Relaxed point defects in ZnAl2O4 (Fd-3m)

Each is one defect in a periodic cell, named by the atoms that it adds and removes. Nearby atoms may have rearranged, and its site needn't be the most stable one. Unless it was free, the lattice is the bulk crystal's, which may come from another functional.

One interstitial F atom (Al24FO48Zn12, charge +1), relaxed in r2SCAN:
85
Lattice="-8.0787 -4.0394 4.0394 -4.0394 4.0394 8.0787 -4.0394 8.0787 -4.0394" pbc="T T T"
Al -4.009 6.037 -2.022
Al -6.034 8.045 -2.019
O -5.91 6.148 -1.913
O -9.954 3.93 -0.101
O -4.107 6.153 -0.119
O -5.896 7.939 -0.107
Al -2.012 2.018 -0.021
Al -8.035 4.03 0.006
Al -6.001 6.032 -0.011
O -3.893 1.874 0.128
O -6.127 4.141 0.115
O -7.917 5.932 0.149
Zn -11.23 4.983 0.897
Zn -7.027 1.009 0.986
Zn -7.01 9.058 1.015
O -3.895 0.073 1.921
O -10.196 1.898 1.882
O -2.114 1.863 1.903
O -7.884 4.126 1.908
O -6.075 5.91 1.909
Al -4.004 1.978 2.027
Al -5.985 3.994 2.01
Al -7.9 5.998 2.048
Al -9.951 8.157 2.04
O -8.176 -0.12 2.079
O -5.895 2.098 2.132
O -12.197 3.913 2.148
O -4.096 3.882 2.145
O -8.155 7.882 2.117
F -9.811 5.911 2.157
Zn -9.08 3.041 2.993
Zn -5.026 -1.034 3.056
Zn -4.99 7.046 3.058
O -10.021 -0.126 3.83
O -8.193 -1.882 3.878
Al -8.105 0.036 3.922
O -4.127 2.091 3.949
O -5.896 3.891 3.925
O -8.143 6.13 3.918
O -9.884 7.895 3.936
Al -6.043 2.006 4.018
O -7.925 1.947 4.098
Al -12.064 4 4.074
Al -4.006 4.009 4.05
Al -8.023 8.046 4.057
O -6.152 8.177 4.134
O -7.945 9.96 4.134
O -6.189 0.097 4.197
O -10.159 4.147 4.182
O -11.933 5.878 4.243
Al -10.03 6.026 4.182
Zn -7.014 5.007 5.049
Zn -11.076 9.056 5.026
Zn -11.058 0.977 5.055
O -8.458 0.278 5.734
O -7.94 8.175 5.926
O -6.214 1.869 5.964
Al -8.103 2.103 6.019
O -11.97 4.133 5.987
O -3.901 4.13 5.958
O -10.168 5.93 6.018
Al -6.049 8.057 6.022
Al -10.087 4.035 6.103
Al -12.088 6.034 6.105
O -5.919 6.151 6.143
Al -14.106 8.076 6.075
O -9.997 2.175 6.174
O -8.17 3.941 6.186
O -13.996 6.164 6.183
O -12.198 7.952 6.182
O -7.528 -0.714 6.256
Zn -5.038 3.02 7.069
Zn -9.019 7.067 7.101
Zn -9.197 -1.223 7.264
O -8.164 2.101 7.935
O -9.941 3.898 7.99
O -12.215 6.172 7.978
Al -10.064 1.996 8.081
Al -8.049 4.016 8.098
Al -14.116 6.053 8.079
O -10.186 0.092 8.219
O -11.965 1.868 8.196
O -6.144 4.137 8.195
O -10.186 1.892 9.995
Al -12.099 2.002 10.072

One interstitial F atom (Al24FO48Zn12, charge +3), loosely relaxed in r2SCAN:
85
Lattice="-8.0787 -4.0394 4.0394 -4.0394 4.0394 8.0787 -4.0394 8.0787 -4.0394" pbc="T T T"
Al -4.006 6.029 -2.024
Al -6.04 8.028 -2.021
O -5.904 6.14 -1.913
O -9.949 3.921 -0.104
O -4.096 6.143 -0.12
O -5.887 7.937 -0.115
Al -2.008 2.004 -0.012
Al -8.033 4.032 0.005
Al -5.996 6.025 -0.006
O -3.893 1.88 0.133
O -6.131 4.132 0.121
O -7.909 5.931 0.149
Zn -11.227 4.949 0.884
Zn -7.026 1.011 0.981
Zn -6.997 9.055 1.013
O -3.899 0.07 1.92
O -10.185 1.89 1.891
O -2.113 1.853 1.906
O -7.895 4.132 1.921
O -6.062 5.904 1.909
Al -4.016 1.97 2.033
Al -5.989 3.991 2.015
Al -7.891 6.009 2.042
Al -9.911 8.143 2.029
O -8.173 -0.126 2.065
O -5.909 2.093 2.143
O -12.192 3.906 2.143
F -9.819 6.002 2.101
O -8.124 7.896 2.123
O -4.096 3.875 2.152
Zn -9.075 3.03 3
Zn -4.981 7.052 3.044
Zn -5.018 -1.047 3.055
O -8.182 -1.887 3.886
O -9.983 -0.127 3.86
Al -8.086 0.015 3.89
O -5.91 3.879 3.934
O -8.153 6.136 3.907
O -9.905 7.903 3.91
Al -6.037 1.995 4.028
O -4.128 2.083 3.954
Al -8.017 8.05 4.048
O -7.948 1.894 4.131
Al -12.058 3.99 4.052
Al -4.02 4.003 4.056
O -6.14 8.174 4.133
O -7.937 9.956 4.135
O -6.197 0.079 4.207
O -10.161 4.167 4.16
O -11.927 5.908 4.213
Al -10.015 6.043 4.179
Zn -7.011 5.03 5.041
Zn -11.074 9.068 5.028
Zn -11.07 0.973 5.061
O -8.528 0.284 5.877
O -7.933 8.168 5.93
O -6.217 1.854 5.966
Al -8.085 2.14 6.044
O -11.97 4.144 5.956
O -3.91 4.13 5.96
O -10.176 5.939 6.008
Al -6.044 8.06 6.016
Al -10.08 4.049 6.091
Al -12.083 6.053 6.105
Al -14.105 8.077 6.083
O -7.574 -0.693 6.182
O -9.996 2.169 6.176
O -8.172 3.962 6.177
O -13.989 6.165 6.174
O -5.922 6.159 6.157
O -12.197 7.959 6.179
Zn -5.035 3.01 7.076
Zn -9.022 7.067 7.103
Zn -9.262 -1.258 7.297
O -8.169 2.116 7.943
O -9.948 3.905 7.98
O -12.209 6.174 7.978
Al -10.065 2.005 8.088
Al -8.053 4.029 8.1
Al -14.107 6.048 8.075
O -10.194 0.093 8.232
O -11.971 1.865 8.192
O -6.142 4.135 8.194
O -10.19 1.895 9.994
Al -12.095 1.997 10.072

One interstitial F atom (Al24FO48Zn12, atomic moments summing to 0.9 μB), loosely relaxed in r2SCAN:
85
Lattice="-8.0787 -4.0394 4.0394 -4.0394 4.0394 8.0787 -4.0394 8.0787 -4.0394" pbc="T T T"
Al -4.026 6.05 -2.021
Al -6.041 8.065 -2.009
O -5.924 6.165 -1.907
O -9.981 3.903 -0.134
O -4.126 6.169 -0.118
O -5.942 7.93 -0.095
Al -2.016 2.033 -0.014
Al -8.025 3.998 0.02
Al -6.008 6.026 -0.02
O -3.894 1.9 0.131
O -6.084 4.142 0.083
O -7.895 5.902 0.13
Zn -11.248 4.988 0.9
Zn -7.043 1.034 1.03
Zn -7.07 9.038 1.036
O -3.89 0.095 1.929
O -10.208 1.913 1.893
O -2.092 1.895 1.908
O -7.719 3.971 1.888
F -9.503 5.19 1.942
O -6.078 5.914 1.908
Al -3.975 1.993 2.05
Al -5.926 3.984 1.992
Al -7.902 5.975 2.031
O -8.194 -0.093 2.119
O -5.846 2.087 2.142
O -12.238 3.907 2.149
O -8.276 7.852 2.099
O -4.068 3.902 2.152
O -10.84 6.515 2.286
Zn -9.081 3.086 3.001
Zn -5.021 -1.021 3.082
Zn -5.009 7.059 3.07
O -8.212 -1.865 3.885
O -9.993 -0.1 3.901
O -5.882 3.931 3.925
O -8.252 6.155 3.881
Al -8.096 0.05 4.024
Al -6.037 2.038 4.026
O -4.116 2.122 3.957
O -9.978 8.019 3.961
Al -8.102 8.065 4.039
O -7.946 1.959 4.129
Al -12.127 4.03 4.072
Al -3.991 4.031 4.062
Al -10.203 6.101 4.074
O -6.196 8.176 4.131
O -7.97 9.973 4.142
O -6.188 0.129 4.172
O -10.24 4.179 4.172
O -12.105 5.925 4.264
Zn -7.06 5.05 5.011
Zn -11.071 1.031 5.058
Zn -11.134 9.108 5.084
O -8.077 0.256 5.92
O -6.177 1.959 5.939
O -7.951 8.186 5.93
Al -8.099 2.098 6.039
O -12 4.137 5.983
O -3.904 4.168 5.959
O -10.23 5.959 5.961
Al -6.11 0.117 6.076
Al -10.106 4.067 6.073
Al -12.148 6.036 6.099
O -5.944 6.181 6.145
Al -14.119 8.08 6.07
O -9.99 2.183 6.185
O -8.191 3.968 6.173
O -14.05 6.153 6.192
O -12.225 7.951 6.199
Zn -9.043 7.037 7.048
Zn -9.047 -1.006 7.068
Zn -5.036 3.052 7.073
O -8.177 2.163 7.963
O -9.964 3.947 7.98
O -12.237 6.147 7.968
Al -10.071 2.036 8.093
Al -8.065 4.052 8.094
Al -14.149 6.056 8.076
O -10.176 0.126 8.211
O -11.967 1.902 8.209
O -6.156 4.164 8.197
O -10.188 1.922 10.004
Al -12.104 2.039 10.088
Al -14.136 4.045 10.082

One interstitial F atom (Al24FO48Zn12, charge +2, atomic moments summing to 0.9 μB), loosely relaxed in r2SCAN:
85
Lattice="-8.0787 -4.0394 4.0394 -4.0394 4.0394 8.0787 -4.0394 8.0787 -4.0394" pbc="T T T"
Al -4.005 6.028 -2.023
Al -6.039 8.03 -2.022
O -5.905 6.141 -1.913
O -9.943 3.916 -0.108
O -4.102 6.148 -0.122
O -5.888 7.942 -0.114
Al -2.01 2.011 -0.014
Al -8.029 4.027 0.005
Al -5.997 6.027 -0.008
O -3.891 1.882 0.134
O -6.128 4.135 0.123
O -7.914 5.932 0.149
Zn -11.232 4.918 0.865
Zn -7.021 1.012 0.975
Zn -6.998 9.055 1.013
O -3.901 0.072 1.922
O -10.188 1.887 1.885
O -2.117 1.854 1.903
O -7.897 4.129 1.916
O -6.069 5.907 1.909
Al -4.015 1.975 2.029
Al -5.991 3.994 2.016
Al -7.894 6 2.039
Al -9.896 8.164 2.03
O -8.17 -0.126 2.06
O -5.907 2.091 2.148
O -12.196 3.905 2.142
F -9.838 5.992 2.117
O -8.124 7.891 2.122
O -4.101 3.875 2.155
Zn -9.077 3.027 2.996
Zn -4.977 7.051 3.043
Zn -5.018 -1.044 3.054
O -8.177 -1.876 3.902
O -9.979 -0.119 3.865
Al -8.087 0.027 3.868
O -5.91 3.886 3.934
O -8.157 6.14 3.904
O -9.913 7.897 3.898
Al -6.038 2.007 4.027
O -4.13 2.087 3.956
O -7.941 1.894 4.136
Al -12.058 3.992 4.057
Al -4.019 4.015 4.058
Al -8.011 8.047 4.056
O -6.141 8.17 4.131
O -7.938 9.954 4.134
O -6.201 0.074 4.22
O -10.157 4.153 4.166
O -11.924 5.904 4.205
Al -10.019 6.025 4.174
Zn -7.011 5.037 5.039
Zn -11.077 9.068 5.033
Zn -11.078 0.978 5.063
O -8.522 0.276 5.882
O -7.937 8.165 5.929
O -6.218 1.861 5.967
Al -8.087 2.155 6.034
O -11.965 4.145 5.961
O -3.903 4.134 5.966
O -10.171 5.938 6.003
Al -6.044 8.056 6.018
Al -10.084 4.045 6.094
Al -12.079 6.047 6.101
Al -14.103 8.078 6.078
O -7.577 -0.672 6.204
O -9.982 2.168 6.17
O -8.168 3.968 6.18
O -13.985 6.165 6.169
O -5.913 6.157 6.161
O -12.193 7.955 6.176
Zn -5.032 3.018 7.077
Zn -9.026 7.065 7.104
Zn -9.304 -1.298 7.339
O -8.161 2.111 7.933
O -9.942 3.904 7.978
O -12.207 6.169 7.972
Al -10.066 2.006 8.085
Al -8.052 4.03 8.1
Al -14.103 6.04 8.073
O -10.194 0.1 8.228
O -11.965 1.869 8.193
O -6.143 4.137 8.195
O -10.187 1.895 9.997
Al -12.095 1.998 10.068

One interstitial F atom (Al52FO104Zn26, charge -1), relaxed in r2SCAN:
183
Lattice="12.1181 4.0394 0 4.0394 0 12.1181 0 -12.1181 4.0394" pbc="T T T"
Zn 9.082 1.003 1.008
O 1.904 -2.133 1.905
O 9.985 -2.131 1.914
O 4.159 0.108 1.898
O 12.235 0.121 1.9
Al 2.022 -4.036 2.02
Al 8.081 -2.017 2.028
Al 6.06 -0.005 2.016
Al 12.115 2.017 2.014
O 3.923 -4.152 2.136
O 6.175 -1.906 2.139
O 7.962 -0.117 2.14
O 10.207 2.124 2.129
Zn 7.058 -5.058 3.027
Zn 3.039 -1.016 3.032
Zn 11.11 -0.998 3.032
O 6.175 -8.201 3.919
O 12 -5.955 3.9
O 3.928 -5.937 3.921
O 10.206 -4.159 3.903
O 2.142 -4.149 3.921
O 7.965 -1.909 3.929
O 6.176 -0.123 3.923
O 11.998 2.12 3.918
Al 8.075 -8.081 4.036
Al 2.022 -6.057 4.039
Al 10.097 -6.061 4.023
Al 4.039 -4.04 4.039
Al 12.135 -4.026 4.001
Al 6.062 -2.024 4.041
Al 8.074 -0.004 4.042
Al 10.088 2.014 4.036
O 9.977 -7.968 4.148
O 1.936 -7.948 4.127
O 8.187 -6.18 4.147
O 12.25 -2.105 4.128
O 4.16 -10.222 4.151
O 5.94 -3.926 4.151
O 4.161 -2.14 4.157
O 1.933 0.086 4.168
O 9.971 0.116 4.151
O 8.184 1.9 4.152
Zn 5.045 -7.077 5.037
Zn 13.136 1.008 5.049
Zn 0.998 -11.1 5.059
Zn 9.097 -3.044 5.057
Zn 5.055 1.001 5.052
O 12.232 -3.928 5.799
O 5.952 -10.225 5.936
O 8.186 -7.969 5.937
O 1.907 -6.174 5.948
O 9.959 -6.196 5.92
O 4.152 -3.927 5.944
O 5.943 -2.137 5.943
O 8.186 0.118 5.937
O 9.973 1.909 5.937
Al 4.042 -10.104 6.059
O 3.953 -8.213 6.147
Al 2.008 -8.08 6.073
Al 10.094 -8.094 6.057
Al 8.062 -6.06 6.056
Al 6.051 -4.044 6.054
Al 4.042 -2.022 6.062
Al 12.12 -2.033 6.074
O 11.988 -0.087 6.146
Al 2.023 -0.003 6.058
Al 10.096 0.002 6.059
O 2.134 -9.985 6.175
O 11.996 -8.215 6.163
O 6.163 -5.948 6.17
O 7.94 -4.157 6.163
O 2.146 -1.91 6.179
O 10.214 -1.906 6.175
O 3.932 -0.119 6.179
Zn 11.054 -5.106 7.015
Zn 7.067 -9.097 7.062
Zn 3.029 -5.056 7.084
Zn 7.066 -1.002 7.067
O 3.953 -10.016 7.95
O 10.185 -0.085 7.949
O 2.28 -8.194 7.969
O 10.199 -8.216 7.958
O 7.943 -5.951 7.959
O 6.161 -4.152 7.962
O 3.936 -1.901 7.967
O 12.008 -1.758 7.969
Al 2.006 -10.088 8.079
Al 4.079 -8.097 8.068
Al 12.129 -8.119 8.092
Al 6.06 -6.059 8.079
Al 8.04 -4.022 8.091
F 12.117 -4.036 8.077
Al 10.113 -2.031 8.08
Al 4.045 0.003 8.073
Al 12.107 0.041 8.066
Al 14.149 2.026 8.081
O 5.958 -7.966 8.197
O 12.229 -6.319 8.191
O 4.176 -6.168 8.2
O 9.838 -3.925 8.191
O 8.166 -2.102 8.209
O 5.943 0.124 8.194
O 14.038 0.138 8.198
O 12.239 1.92 8.199
Zn 9.088 -7.066 9.078
Zn 5.055 -3.022 9.1
Zn 13.185 -2.979 9.147
Zn 9.081 1.015 9.089
O 4.178 -7.961 9.996
O 12.248 -7.993 10.011
O 5.955 -6.171 9.989
O 14.022 -6.174 9.984
O 8.164 -3.905 10.012
O 9.985 -2.132 9.984
O 4.157 0.118 9.975
O 12.241 0.14 9.993
O 14.031 1.918 9.987
Al 8.077 -10.098 10.096
Al 6.067 -8.075 10.104
Al 4.057 -6.058 10.102
Al 12.115 -6.048 10.085
Al 10.109 -4.039 10.085
Al 8.078 -2.013 10.1
Al 6.06 0.007 10.101
Al 14.143 0.017 10.099
Al 12.123 2.026 10.102
O 6.176 -9.981 10.214
O 7.965 -8.193 10.215
O 10.209 -5.945 10.211
O 3.932 -4.149 10.22
O 6.167 -1.891 10.222
O 14.278 -1.881 10.237
O 7.96 -0.106 10.221
O 10.215 2.134 10.213
O 12.003 -4.153 10.357
Zn 3.021 -9.075 11.1
Zn 11.099 -9.09 11.107
Zn 7.075 -5.046 11.125
Zn 11.126 -1.013 11.099
Zn 15.156 3.04 11.107
O 7.957 -9.981 12.001
O 6.178 -8.193 12.005
O 14.266 -8.196 12.004
O 11.984 -5.974 12.03
O 3.931 -5.937 12.01
O 10.18 -4.169 12.031
O 7.959 -1.893 12.007
O 6.169 -0.106 12.007
O 14.259 -0.109 12.008
O 12.003 2.135 12.004
Al 6.056 -10.095 12.116
Al 8.079 -8.081 12.12
Al 10.095 -6.062 12.118
Al 4.044 -4.036 12.12
Al 6.058 -2.01 12.121
Al 14.139 -2.017 12.134
Al 8.079 0.002 12.118
Al 10.1 2.012 12.115
O 4.153 -10.209 12.227
O 9.975 -7.971 12.236
O 8.19 -6.184 12.238
Al 12.099 -4.052 12.156
O 5.943 -3.917 12.238
O 4.155 -2.133 12.231
O 9.989 0.109 12.229
O 14.029 -3.92 12.253
O 12.235 -2.124 12.256
Zn 5.057 -7.064 13.127
Zn 13.13 -7.08 13.12
Zn 9.078 -3.021 13.129
O 5.941 -10.212 14.017
O 8.194 -7.968 14.022
O 9.976 -6.184 14.029
O 12.23 -3.924 14.035
Al 4.036 -10.101 14.128
Al 10.096 -8.083 14.136
Al 8.078 -6.06 14.139
Al 14.137 -4.039 14.137
O 3.926 -8.195 14.239
O 6.18 -5.936 14.246
O 14.25 -5.948 14.242
O 12.002 -8.197 14.255
Zn 7.073 -9.096 15.147
